Relaxed structures from a DFT study of the aqueous equilibrium [Co(C3H2O4)(H2O)4] ⇌ [Co(C3H2O4)(OH)(H2O)3]⁻ + H⁺; ligand, in any protonation state: malonate

They can include metastable forms and fragments. Learned potentials proposed many of the starting structures.

A dissolved species (3 C, 1 Co, 10 H and 8 O atoms, quartet), relaxed in B3LYP-D4 in a continuum of water:
22
pbc="F F F"
Co -0.362 -0.114 -0.531
O 1.536 0.513 -0.094
C 2.103 0.493 1.053
O 3.324 0.695 1.214
C 1.229 0.25 2.286
C 0.33 -0.988 2.246
O -0.406 -1.175 1.215
O 0.326 -1.752 3.232
H 0.558 1.122 2.377
H 1.859 0.215 3.182
O -0.257 0.835 -2.457
O -1.211 1.694 0.288
O -2.365 -0.731 -0.991
O 0.318 -1.942 -1.492
H 0.548 -1.839 -2.429
H -1.679 2.252 -0.353
H -1.022 0.695 -3.038
H -2.791 -0.29 -1.743
H 1.107 -2.326 -1.077
H -2.461 -1.682 -1.163
H -0.122 1.796 -2.436
H -0.563 2.28 0.713

A dissolved species (3 C, 1 Co, 12 H and 9 O atoms, quartet), relaxed in B3LYP-D4 in a continuum of water:
25
pbc="F F F"
Co -0.215 -1.059 -0.203
O 2.408 3.182 -0.199
C 1.268 2.677 -0.105
O 0.598 2.243 -1.105
C 0.611 2.578 1.277
C 0.13 1.17 1.61
O 0.789 0.202 1.092
O -0.869 1.009 2.348
H -0.246 3.267 1.321
H 1.326 2.886 2.055
O 1.245 -0.438 -1.663
O -1.7 -1.369 1.306
O 1.029 -2.689 0.377
O -1.404 0.561 -0.926
O -1.22 -2.441 -1.464
H 1.201 0.547 -1.66
H 1.068 -0.707 -2.578
H -1.522 -0.599 1.908
H -1.569 -2.166 1.842
H 1.967 -2.578 0.151
H 0.78 -3.556 0.018
H -2.143 0.834 -0.361
H -0.772 1.341 -0.979
H -0.708 -2.783 -2.215
H -2.051 -2.112 -1.845

A dissolved species (3 C, 1 Co, 8 H and 7 O atoms, quartet), relaxed in B3LYP-D4 in a continuum of water:
19
pbc="F F F"
Co 0.194 -0.524 -0.389
O -1.017 1.032 -0.681
C -1.373 1.834 0.265
O -2.276 2.674 0.125
C -0.616 1.766 1.594
C -0.565 0.393 2.275
O -0.161 -0.611 1.579
O -0.881 0.302 3.473
H 0.43 2.047 1.378
H -1.032 2.502 2.289
O 2.246 -0.305 -0.304
O 0.542 -0.397 -2.547
O -0.571 -2.405 -0.786
H 2.776 -0.485 -1.097
H -0.183 0.061 -3.001
H 2.717 -0.709 0.443
H -0.253 -2.909 -1.553
H 0.645 -1.239 -3.019
H -0.623 -3.031 -0.045

A dissolved species (3 C, 1 Co, 12 H and 9 O atoms, quartet), relaxed in B3LYP-D4 in a continuum of water:
25
pbc="F F F"
Co 0.691 -0.315 0.76
O -3.542 -0.371 -1.777
C -2.308 -0.195 -1.872
O -1.452 -1.147 -1.887
C -1.765 1.234 -1.984
C -0.776 1.579 -0.876
O -0.877 0.914 0.214
O 0.086 2.467 -1.065
H -2.593 1.959 -1.939
H -1.263 1.361 -2.955
O 1.986 1.389 0.583
O -0.66 -1.979 0.657
O 1.078 -0.683 -1.316
O 0.233 -0.102 2.839
O 2.313 -1.528 1.358
H 1.429 2.002 0.036
H 2.157 1.855 1.416
H -1.156 -1.845 -0.185
H -1.327 -2.017 1.36
H 1.639 -1.454 -1.488
H 0.176 -0.895 -1.704
H -0.553 0.443 3.009
H 0.938 0.291 3.379
H 2.35 -1.769 2.298
H 3.197 -1.193 1.138

A dissolved species (3 C, 1 Co, 6 H and 6 O atoms, quartet), relaxed in B3LYP-D4 in a continuum of water:
16
pbc="F F F"
Co 0.784 0.022 -0.575
O 0.701 0.22 1.37
C -0.421 0.2 2.014
O -0.501 0.475 3.218
C -1.683 -0.231 1.259
C -1.99 0.474 -0.066
O -1.065 0.506 -0.971
O -3.116 0.953 -0.252
H -1.55 -1.302 1.018
H -2.548 -0.14 1.924
O 2.212 1.283 -1.263
O 1.304 -1.825 -1.232
H 2.378 1.295 -2.221
H 2.153 2.214 -0.989
H 1.123 -2.028 -2.166
H 2.217 -2.117 -1.068

A dissolved species (3 C, 1 Co, 12 H and 9 O atoms, quartet), relaxed in B3LYP-D4 in a continuum of water:
25
pbc="F F F"
Co 0.538 0.249 1.019
O -2.301 -0.104 -0.625
C -1.292 0.185 -1.319
O -0.229 0.712 -0.847
C -1.285 -0.16 -2.792
C -0.593 -1.511 -3.079
O -0.603 -1.9 -4.271
O -0.06 -2.149 -2.121
H -0.741 0.611 -3.359
H -2.31 -0.216 -3.184
O 2.501 0.469 0.197
O 1.393 -0.258 2.904
O -1.414 -0.006 1.833
O 0.527 -1.779 0.426
O 0.69 2.305 1.634
H -1.936 -0.013 0.974
H 2.975 1.272 0.471
H 2.508 0.486 -0.774
H 0.789 -0.704 3.52
H 1.772 0.483 3.404
H -1.737 0.751 2.346
H 0.264 -1.891 -0.537
H -0.077 -2.34 0.935
H 0.551 2.941 0.913
H 0.069 2.57 2.331

A dissolved species (3 C, 1 Co, 10 H and 8 O atoms, quartet), relaxed in B3LYP-D4 in a continuum of water:
22
pbc="F F F"
Co 0.203 -0.563 0.11
O 0.017 0.399 -1.68
C -0.586 1.516 -1.856
O -0.766 2.02 -2.983
C -1.071 2.288 -0.626
C -1.902 1.51 0.398
O -1.448 0.392 0.832
O -2.976 2.005 0.793
H -0.167 2.634 -0.096
H -1.63 3.172 -0.95
O -1.013 -2.235 -0.522
O 1.846 -1.681 -0.722
O 0.499 -1.571 1.985
O 1.58 0.946 0.864
H -0.525 -2.917 -1.011
H -1.455 -2.708 0.201
H 2.175 -2.402 -0.162
H 2.63 -1.15 -0.94
H 0.049 -1.152 2.737
H 0.208 -2.497 1.998
H 2.076 1.399 0.163
H 2.256 0.594 1.466

A dissolved species (3 C, 1 Co, 12 H and 9 O atoms, quartet), relaxed in B3LYP-D4 in a continuum of water:
25
pbc="F F F"
Co 0.001 0.63 -0.906
O 0.897 -0.279 3.873
C 0.09 -0.47 2.937
O -0.733 0.414 2.515
C 0.06 -1.839 2.248
C 0.239 -1.744 0.737
O 0.938 -0.763 0.302
O -0.297 -2.595 -0.01
H -0.899 -2.335 2.463
H 0.863 -2.479 2.646
O -0.601 -0.993 -2.178
O 1.88 1.101 -1.828
O 0.402 2.121 0.585
O -1.842 0.393 0.138
O -0.853 2.018 -2.248
H -0.008 -1.154 -2.929
H -0.484 -1.766 -1.566
H 1.918 0.962 -2.789
H 2.618 0.583 -1.466
H 0.15 1.704 1.441
H 1.336 2.369 0.674
H -1.581 0.298 1.104
H -2.363 -0.392 -0.091
H -0.235 2.553 -2.772
H -1.497 1.663 -2.882

A dissolved species (3 C, 1 Co, 10 H and 8 O atoms, quartet), relaxed in B3LYP-D4 in a continuum of water:
22
pbc="F F F"
Co -0.1 0.289 0.607
O 1.442 -0.756 -0.24
C 1.499 -1.143 -1.46
O 2.55 -1.545 -1.998
C 0.204 -1.159 -2.278
C -0.592 0.15 -2.328
O -0.906 0.715 -1.222
O -0.939 0.594 -3.441
H -0.456 -1.908 -1.806
H 0.422 -1.49 -3.298
O -1.722 1.401 1.493
O 0.764 -0.009 2.553
O -1.314 -1.453 0.92
O 1.068 2.116 0.535
H -2.011 2.162 0.965
H -1.535 1.76 2.376
H 0.273 -0.624 3.122
H 1.671 -0.355 2.529
H -0.925 -2.145 1.478
H -2.187 -1.27 1.303
H 2.011 1.957 0.366
H 0.782 2.711 -0.177

A dissolved species (3 C, 1 Co, 8 H and 7 O atoms, quartet), relaxed in B3LYP-D4 in a continuum of water:
19
pbc="F F F"
Co -0.5 -0.227 -0.397
O 1.305 -1.07 -0.198
C 2.243 -0.579 0.533
O 3.395 -1.042 0.556
C 1.898 0.604 1.444
C 1.224 1.802 0.768
O 0.14 1.595 0.102
O 1.717 2.933 0.91
H 1.186 0.223 2.198
H 2.801 0.94 1.964
O -1.549 -1.407 0.933
O -0.665 -0.691 -2.407
O -2.441 0.756 -0.639
H -2.519 -1.43 0.88
H -2.34 1.709 -0.796
H -0.098 -1.405 -2.742
H -1.541 -0.824 -2.806
H -1.256 -2.324 1.061
H -3 0.438 -1.366

A dissolved species (3 C, 1 Co, 12 H and 9 O atoms, quartet), relaxed in B3LYP-D4 in a continuum of water:
25
pbc="F F F"
Co 0.584 0.703 0.637
O -2.052 -1.503 -0.15
C -2.305 -1.254 -1.379
O -3.442 -0.964 -1.81
C -1.136 -1.343 -2.369
C 0.076 -0.527 -1.936
O -0.163 0.548 -1.281
O 1.23 -0.923 -2.216
H -1.456 -0.979 -3.357
H -0.839 -2.396 -2.482
O 2.531 0.353 -0.196
O 1.433 0.922 2.571
O 0.324 -1.396 0.955
O 0.709 2.82 0.467
O -1.478 0.887 1.243
H 1.619 0.087 3.029
H -0.543 -1.619 0.499
H 2.291 -0.154 -1.016
H 1.293 3.26 1.105
H -1.644 0.841 2.198
H -1.927 0.1 0.856
H 3.111 -0.228 0.321
H -0.146 3.275 0.543
H 1.004 -1.967 0.566
H 0.926 1.458 3.203

A dissolved species with 12 outer waters (3 C, 1 Co, 34 H and 20 O atoms, quartet), relaxed in B3LYP-D4 in a continuum of water:
58
pbc="F F F"
Co -0.35 0.549 -0.224
O 1.688 0.887 0.006
C 2.357 0.818 1.092
O 3.587 1.028 1.157
C 1.614 0.501 2.387
C 0.664 -0.688 2.351
O -0.269 -0.705 1.464
O 0.8 -1.586 3.205
H 1 1.388 2.615
H 2.338 0.363 3.197
O -0.293 1.777 -2.042
O -0.84 2.224 0.976
O -2.45 0.256 -0.609
O -0.033 -1.134 -1.565
H 0.852 -1.206 -2.011
H -1.647 2.078 1.534
H -0.817 1.315 -2.733
H -2.56 0.215 -1.578
H -0.212 -1.989 -1.119
H -2.856 -0.588 -0.287
H 0.64 1.806 -2.375
H -1.023 3.014 0.416
O 2.332 -1.158 -2.87
H 2.22 -1.427 -3.795
H 2.45 -0.176 -2.894
O 4.4 3.346 -2.722
H 4.837 2.972 -1.913
H 5.013 3.16 -3.449
O -3.017 1.736 2.544
H -3.048 0.748 2.592
H -3.832 1.99 2.085
O -1.848 -0.082 -3.349
H -2.054 -0.423 -4.232
H -1.219 -0.714 -2.935
O 2.35 1.534 -2.5
H 3.057 2.204 -2.663
H 2.339 1.37 -1.524
O 5.411 2.182 -0.486
H 4.693 1.764 0.057
H 5.879 2.77 0.126
O -0.935 -3.06 0.196
H -0.857 -3.892 0.722
H -0.686 -2.335 0.815
O -0.865 -5.179 1.953
H -1.088 -4.542 2.681
H -1.638 -5.759 1.877
O -1.305 -3.224 3.809
H -2.042 -2.652 3.516
H -0.513 -2.671 3.591
O -3.474 -2.148 0.172
H -2.614 -2.639 0.098
H -4.102 -2.588 -0.421
O -2.793 -1.01 2.62
H -3.302 -1.417 1.89
H -1.892 -0.925 2.233
O -1.126 4.159 -0.957
H -0.881 3.392 -1.525
H -2.04 4.372 -1.199

A dissolved species with 12 outer waters (3 C, 1 Co, 36 H and 21 O atoms, quartet), relaxed in B3LYP-D4 in a continuum of water:
61
pbc="F F F"
Co 0.522 0.689 0.408
O -3.037 -0.772 -3.293
C -1.832 -0.445 -3.106
O -0.933 -1.253 -2.727
C -1.419 1.004 -3.374
C -0.512 1.556 -2.286
O -0.865 1.335 -1.075
O 0.526 2.182 -2.602
H -2.312 1.642 -3.441
H -0.899 1.047 -4.341
O 1.9 2.126 -0.361
O -0.888 -0.708 1.202
O 1.158 -0.73 -1.04
O -0.143 2.055 1.926
O 1.904 -0.23 1.798
H 1.472 2.31 -1.248
H 1.843 2.967 0.159
H -1.174 -1.425 0.571
H -1.704 -0.257 1.47
H 1.38 -1.569 -0.567
H 0.451 -0.938 -1.7
H -1.138 2.095 1.997
H 0.167 1.717 2.804
H 1.801 -1.195 1.605
H 2.874 -0.072 1.66
O 4.568 -0.153 1.305
H 5.179 0.215 1.961
H 4.654 0.417 0.494
O -3.448 0.986 -0.248
H -2.531 1.036 -0.617
H -3.715 0.047 -0.337
O 4.569 -2.871 0.71
H 5 -3.357 1.429
H 4.66 -1.919 0.954
O -4.162 -1.669 -0.945
H -5.076 -1.986 -1.006
H -3.88 -1.465 -1.869
O 0.987 0.884 4.117
H 1.39 0.32 3.415
H 0.391 0.296 4.605
O 1.821 -2.704 0.698
H 1.241 -3.502 0.72
H 2.765 -2.984 0.698
O 4.459 1.329 -0.93
H 3.552 1.684 -0.755
H 5.034 2.107 -0.979
O -2.821 2.101 2.125
H -3.144 1.637 1.308
H -3.111 1.549 2.867
O -1.642 -2.656 -0.498
H -1.361 -2.275 -1.367
H -2.618 -2.545 -0.512
O -0.09 -4.661 0.53
H -0.47 -4.945 1.376
H -0.739 -4.013 0.161
O 1.429 4.215 1.319
H 0.733 3.592 1.637
H 0.947 4.947 0.904
O -4.884 1.266 -2.756
H -4.297 0.557 -3.102
H -4.531 1.388 -1.852

A dissolved species (3 C, 1 Co, 7 H and 7 O atoms, charge -1, quartet), relaxed in B3LYP-D4 in a continuum of water:
18
pbc="F F F"
Co -0.153 0.875 -0.095
O -1.288 -0.155 1.273
C -0.949 -1.297 1.743
O -1.676 -1.972 2.497
C 0.439 -1.839 1.376
C 0.734 -1.92 -0.125
O 0.64 -0.842 -0.818
O 1.078 -3.012 -0.615
H 0.58 -2.824 1.831
H 1.178 -1.144 1.813
O -1.878 1.42 -1.17
O 0.719 2.181 1.006
O 0.822 1.756 -1.966
H 1.452 1.104 -2.312
H -1.747 1.532 -2.125
H 1.334 2.764 0.54
H 1.358 2.544 -1.782
H -2.644 0.831 -1.07

A dissolved species (3 C, 1 Co, 5 H and 6 O atoms, charge -1, quartet), relaxed in B3LYP-D4 in a continuum of water:
15
pbc="F F F"
Co 0.531 0.956 0.481
O -0.443 0.79 -1.249
C -1.173 -0.235 -1.524
O -1.681 -0.419 -2.642
C -1.449 -1.245 -0.404
C -0.219 -1.829 0.301
O 0.638 -1.007 0.801
O -0.104 -3.062 0.393
H -2.065 -2.062 -0.795
H -2.032 -0.711 0.367
O 2.504 1.416 -0.065
O 0.179 2.295 1.767
H 2.901 2.149 0.435
H 3.134 0.68 0.013
H -0.722 2.284 2.121

A dissolved species (3 C, 1 Co, 9 H and 8 O atoms, charge -1, quartet), relaxed in B3LYP-D4 in a continuum of water:
21
pbc="F F F"
Co 0.083 -0.758 -0.088
O 1.718 0.43 -0.474
C 1.794 1.69 -0.268
O 2.85 2.343 -0.405
C 0.518 2.438 0.129
C -0.267 1.857 1.307
O -0.586 0.617 1.274
O -0.592 2.618 2.241
H -0.153 2.397 -0.747
H 0.756 3.488 0.33
O -1.139 0.252 -1.986
O 0.223 -1.952 -1.66
O 1.129 -1.902 1.428
O -1.694 -1.911 0.606
H -0.141 -2.836 -1.512
H -0.816 -0.661 -2.209
H -2.311 -2.133 -0.11
H 2.09 -1.938 1.297
H -2.212 -1.371 1.225
H 0.845 -2.829 1.477
H -2.095 0.16 -1.854

A dissolved species (3 C, 1 Co, 11 H and 9 O atoms, charge -1, quartet), relaxed in B3LYP-D4 in a continuum of water:
24
pbc="F F F"
Co -0.35 -1.2 0.054
O 1.364 2.271 1.119
C 0.696 3.257 0.683
O 0.813 4.434 1.102
C -0.339 3.028 -0.439
C -0.344 1.6 -0.943
O -1.006 0.752 -0.257
O 0.333 1.31 -1.964
H -0.113 3.729 -1.255
H -1.327 3.287 -0.028
O -1.933 -2.365 -0.359
O 0.614 -1.301 -1.875
O -1.156 -1.021 2.095
O 0.387 -3.293 0.604
O 1.457 -0.354 0.812
H -0.515 -3.492 0.259
H -1.312 -1.873 2.532
H 0.08 -1.775 -2.532
H -1.956 -2.583 -1.301
H 2.234 -0.537 0.263
H 1.002 -3.661 -0.049
H 1.404 0.646 0.886
H 0.537 -0.326 -2.103
H -0.57 -0.533 2.695

A dissolved species (3 C, 1 Co, 7 H and 7 O atoms, charge -1, quartet), relaxed in B3LYP-D4 in a continuum of water:
18
pbc="F F F"
Co -0.195 0.763 0.231
O 0.224 -3.29 0.713
C -0.007 -2.157 0.252
O -0.11 -1.11 0.99
C -0.209 -1.995 -1.257
C 0.74 -1.003 -1.942
O 0.807 0.185 -1.468
O 1.385 -1.381 -2.939
H -0.133 -2.972 -1.745
H -1.233 -1.609 -1.406
O -1.764 1.68 -0.424
O -1.013 1.274 2.291
O 1.483 1.833 0.907
H -1.738 1.718 -1.391
H -0.385 1.105 3.011
H -1.249 2.21 2.382
H 2.052 2.222 0.224
H 1.344 2.527 1.571

A dissolved species (3 C, 1 Co, 5 H and 6 O atoms, charge -1, quartet), relaxed in B3LYP-D4 in a continuum of water:
15
pbc="F F F"
Co 0.505 0.911 -0.51
O -0.629 0.778 1.136
C -0.882 -0.352 1.696
O -1.688 -0.476 2.635
C -0.122 -1.589 1.202
C -0.204 -1.881 -0.3
O 0.139 -0.948 -1.119
O -0.564 -3.009 -0.678
H 0.945 -1.419 1.435
H -0.458 -2.468 1.761
O 2.219 1.648 -0.209
O -0.712 2.03 -1.771
H 2.733 1.797 -1.016
H -0.485 2.005 -2.715
H -0.796 2.972 -1.548

A dissolved species (3 C, 1 Co, 9 H and 8 O atoms, charge -1, quartet), relaxed in B3LYP-D4 in a continuum of water:
21
pbc="F F F"
Co -0.343 -0.403 1.425
O -1.022 -0.69 -0.523
C -0.928 0.22 -1.413
O -1.088 1.449 -1.181
C -0.535 -0.215 -2.808
C 0.997 -0.286 -2.994
O 1.746 -0.25 -1.971
O 1.413 -0.391 -4.173
H -0.94 0.476 -3.56
H -0.929 -1.222 -3.015
O -1.187 -1.83 2.401
O 0.692 0.067 3.365
O 1.568 -0.473 0.645
O -0.999 1.569 1.42
H -1.758 -2.346 1.814
H 1.606 -0.363 -0.355
H -0.397 2.243 1.771
H 0.235 -0.371 4.1
H 0.689 1.01 3.597
H 2.264 0.081 1.028
H -1.083 1.723 0.426

A dissolved species (3 C, 1 Co, 11 H and 9 O atoms, charge -1, quartet), relaxed in B3LYP-D4 in a continuum of water:
24
pbc="F F F"
Co -0.57 1.033 -0.015
O 0.716 -4.563 -1.05
C 0.677 -3.341 -0.768
O 0.721 -2.405 -1.623
C 0.563 -2.986 0.731
C 0.645 -1.496 0.983
O -0.437 -0.829 0.872
O 1.765 -0.979 1.236
H 1.366 -3.514 1.265
H -0.402 -3.379 1.085
O -2.45 1.114 -0.688
O 1.378 1.566 0.732
O 0.333 0.218 -1.798
O -0.681 3.089 -1.073
O -1.355 1.907 1.853
H -2.512 0.697 -1.559
H 1.683 0.646 1.002
H 1.985 1.85 0.032
H 0.506 -0.761 -1.682
H 1.194 0.612 -2.002
H -0.722 3.825 -0.442
H -1.608 2.759 -1.149
H -2.097 2.516 1.71
H -0.697 2.421 2.347

A dissolved species with 12 outer waters (3 C, 1 Co, 31 H and 19 O atoms, charge -1, quartet), relaxed in B3LYP-D4 in a continuum of water:
54
pbc="F F F"
Co 0.014 0.711 0.014
O -0.877 -0.358 1.549
C -0.309 -1.293 2.209
O -0.835 -1.845 3.196
C 1.099 -1.719 1.784
C 1.275 -1.951 0.289
O 1.062 -0.968 -0.504
O 1.639 -3.078 -0.112
H 1.398 -2.613 2.338
H 1.77 -0.891 2.069
O -1.665 0.836 -1.201
O 0.532 2.227 1.13
O 0.978 1.664 -1.715
H 1.846 1.391 -2.087
H -1.556 0.434 -2.107
H 1.129 2.857 0.703
H 0.928 2.647 -1.751
H -2.53 0.519 -0.825
O -3.031 1.111 2.339
H -2.663 2.008 2.168
H -2.257 0.517 2.186
O 3.22 0.579 -2.966
H 3.424 1.031 -3.799
H 2.611 -0.158 -3.213
O -1.294 -0.318 -3.601
H -0.384 -0.706 -3.547
H -1.249 0.334 -4.317
O 0.469 4.364 -1.69
H -0.492 4.184 -1.516
H 0.493 4.801 -2.555
O 0.36 -3.838 4.654
H 0.019 -3.709 5.551
H -0.053 -3.112 4.124
O 1.798 -5.301 1.511
H 2.139 -5.99 0.923
H 1.75 -4.494 0.945
O 0.908 1.624 3.713
H 0.789 1.846 2.748
H 0.137 1.08 3.932
O -1.727 3.469 1.647
H -0.823 3.042 1.499
H -1.582 4.208 2.257
O -3.997 0.177 -0.03
H -3.774 0.57 0.855
H -4.723 0.717 -0.376
O 1.819 -3.971 -2.707
H 2.741 -4.227 -2.858
H 1.791 -3.657 -1.769
O 1.223 -1.297 -3.175
H 1.157 -1.194 -2.19
H 1.438 -2.251 -3.275
O -2.094 3.625 -1.093
H -2.058 3.702 -0.112
H -1.984 2.661 -1.244

A dissolved species with 12 outer waters (3 C, 1 Co, 31 H and 19 O atoms, charge -1, quartet), relaxed in B3LYP-D4 in a continuum of water:
54
pbc="F F F"
Co 0.029 0.85 -0.385
O -0.968 -0.01 1.19
C -0.716 -1.134 1.714
O -1.578 -1.771 2.378
C 0.686 -1.721 1.59
C 1.31 -1.773 0.196
O 1.146 -0.817 -0.624
O 2.026 -2.768 -0.086
H 0.72 -2.718 2.039
H 1.347 -1.065 2.185
O -1.687 0.718 -1.52
O 0.484 2.506 0.538
O 1.055 1.566 -2.242
H 1.932 1.137 -2.414
H -1.695 1.132 -2.412
H 0.962 3.154 -0.001
H 1.225 2.537 -2.163
H -2.504 0.977 -1.024
O 2.488 -4.89 1.538
H 3.07 -5.471 1.026
H 2.327 -4.106 0.953
O -1.987 3.575 0.631
H -1.074 3.17 0.675
H -2.601 2.814 0.551
O -1.58 4.373 -1.948
H -1.793 4.1 -1.016
H -1.81 3.6 -2.486
O -1.016 1.563 -4.027
H -1.123 2.446 -4.412
H -0.155 1.593 -3.541
O 1.152 4.269 -1.876
H 1.545 4.844 -2.549
H 0.171 4.398 -1.95
O -4.033 -0.596 2.004
H -4.324 -0.241 2.858
H -3.149 -1.008 2.186
O 1.691 1.835 2.811
H 1.25 2.13 1.96
H 1.891 2.655 3.285
O -3.722 1.382 0.142
H -3.851 0.674 0.827
H -4.608 1.602 -0.183
O 3.394 -2.316 -2.408
H 4.265 -2.728 -2.305
H 2.909 -2.514 -1.565
O -1.157 -4.079 3.728
H -2.034 -4.324 4.059
H -1.298 -3.234 3.227
O 3.468 0.403 -2.768
H 4.138 0.751 -2.16
H 3.468 -0.576 -2.612
O -0.061 -5.967 1.98
H -0.467 -5.315 2.594
H 0.843 -5.617 1.814

A dissolved species with 12 outer waters (3 C, 1 Co, 33 H and 20 O atoms, charge -1, quartet), relaxed in B3LYP-D4 in a continuum of water:
57
pbc="F F F"
Co -0.287 -0.132 -0.981
O 1.396 1.213 -1.147
C 1.483 2.325 -0.532
O 2.567 2.838 -0.16
C 0.179 3.04 -0.196
C -0.549 2.275 0.907
O -0.896 1.077 0.651
O -0.754 2.835 2.009
H -0.464 3.035 -1.088
H 0.375 4.068 0.122
O -1.749 0.984 -2.147
O 0.257 -1.205 -2.591
O 0.992 -1.272 0.426
O -1.868 -1.57 -0.505
H 1.203 -1.165 -2.816
H -1.867 0.508 -3.001
H -1.463 -2.396 -0.165
H 1.927 -1.198 0.122
H -2.443 -1.225 0.216
H 0.739 -2.224 0.361
H -2.642 1.035 -1.727
O 3.358 -0.566 -0.77
H 2.719 0.161 -0.996
H 4.057 -0.088 -0.272
O -3.348 -0.201 4.095
H -2.471 0.267 4.15
H -3.982 0.401 4.513
O 0.996 -0.73 3.143
H 0.984 -1.606 3.557
H 0.967 -0.908 2.173
O -1.463 -0.548 -4.422
H -2.073 -1.295 -4.511
H -0.741 -0.869 -3.784
O -0.932 1.027 4.083
H -0.945 1.698 3.358
H -0.268 0.367 3.774
O 3.181 -1.522 -3.332
H 3.247 -2.489 -3.327
H 3.395 -1.25 -2.409
O -0.127 -3.786 -2.591
H 0.647 -4.173 -3.026
H 0.026 -2.78 -2.618
O 2.051 3.698 2.565
H 1.093 3.511 2.548
H 2.337 3.486 1.653
O -4.194 1.17 -0.89
H -4.005 0.718 -0.033
H -4.867 0.622 -1.322
O 4.831 1.428 0.506
H 4.832 1.41 1.475
H 4.025 1.949 0.263
O -0.18 -3.703 0.076
H -0.111 -3.919 -0.894
H -0.196 -4.543 0.557
O -3.217 -0.061 1.348
H -2.363 0.434 1.288
H -3.398 -0.152 2.314

A dissolved species with 12 outer waters (3 C, 1 Co, 33 H and 20 O atoms, charge -1, quartet), relaxed in B3LYP-D4 in a continuum of water:
57
pbc="F F F"
Co -0.698 -0.025 -0.763
O 1.112 0.947 -1.127
C 1.487 2.023 -0.577
O 2.704 2.327 -0.436
C 0.436 3.014 -0.088
C -0.578 2.469 0.913
O -0.954 1.259 0.837
O -1.033 3.254 1.785
H -0.151 3.328 -0.969
H 0.913 3.906 0.329
O -1.806 1.46 -2.13
O -0.787 -1.041 -2.496
O 0.29 -1.548 0.418
O -2.564 -1.03 -0.084
H -1.405 -1.783 -2.435
H -1.656 0.769 -2.805
H -2.387 -1.986 -0.209
H 1.206 -1.732 0.077
H -2.72 -0.913 0.894
H -0.231 -2.376 0.29
H -2.756 1.352 -1.887
O 4.351 0.159 -0.528
H 3.766 0.962 -0.511
H 4.866 0.205 0.292
O -1.408 -3.616 -0.234
H -0.767 -4.056 -0.858
H -1.637 -4.289 0.424
O 0.519 -4.659 -1.829
H 1.233 -4.782 -1.162
H 0.825 -3.881 -2.353
O -3.297 2.071 2.863
H -2.472 2.506 2.531
H -3.379 2.356 3.785
O 3.56 4.519 0.961
H 3.242 3.734 0.449
H 4.525 4.475 0.901
O 1.382 -2.303 -3.008
H 0.524 -1.753 -2.857
H 1.658 -2.156 -3.924
O -4.316 0.762 -1.203
H -3.836 -0.015 -0.831
H -4.914 0.397 -1.872
O -2.958 -0.68 2.573
H -3.12 0.287 2.689
H -2.021 -0.786 2.844
O 2.713 -2.04 -0.662
H 3.323 -1.264 -0.602
H 2.376 -2.067 -1.592
O 2.556 -4.656 0.097
H 2.767 -3.716 -0.117
H 3.352 -5.155 -0.137
O -0.143 -0.524 2.939
H -0.355 0.341 2.54
H 0.114 -1.035 2.138
O -0.133 5.82 2.135
H -0.46 4.898 1.991
H -0.859 6.269 2.592
